Relaxed surfaces of BaIr2Si2 (I4/mmm)

Miller indices refer to the conventional cell with roughly a = 4.2 Å, c = 11.6 Å. A slab's termination, or an adsorbate's site, needn't be the most stable one. Unless it was free, the lattice is the bulk crystal's, which may come from another functional.

A (001) slab with Ba beyond the crystal's formula (3 Ba, 4 Ir and 4 Si atoms), relaxed in r2SCAN:
11
Lattice="4.1189 0 0 0 4.1189 0 0 0 27.8962" pbc="T T F"
Ba 0 0 8.098
Si 2.059 2.059 9.69
Ir 2.059 0 10.917
Ir 0 2.059 10.917
Si 0 0 12.086
Ba 2.059 2.059 13.948
Si 0 0 15.81
Ir 2.059 0 16.979
Ir 0 2.059 16.979
Si 2.059 2.059 18.206
Ba 0 0 19.798

A (001) slab (4 Ba, 8 Ir and 8 Si atoms), relaxed in r2SCAN:
20
Lattice="5.825 0 0 0 5.825 0 0 0 27.8962" pbc="T T F"
Ba 0 0 8.136
Si 2.912 0 9.711
Si 0 2.912 9.711
Ir 1.461 1.461 10.924
Ir 4.364 1.461 10.924
Ir 1.461 4.364 10.924
Ir 4.364 4.364 10.924
Si 0 0 12.078
Si 2.912 2.912 12.083
Ba 2.912 0 13.948
Ba 0 2.912 13.948
Si 0 0 15.818
Si 2.912 2.912 15.813
Ir 1.461 1.461 16.972
Ir 4.364 1.461 16.972
Ir 1.461 4.364 16.972
Ir 4.364 4.364 16.972
Si 2.912 0 18.186
Si 0 2.912 18.186
Ba 0 0 19.76
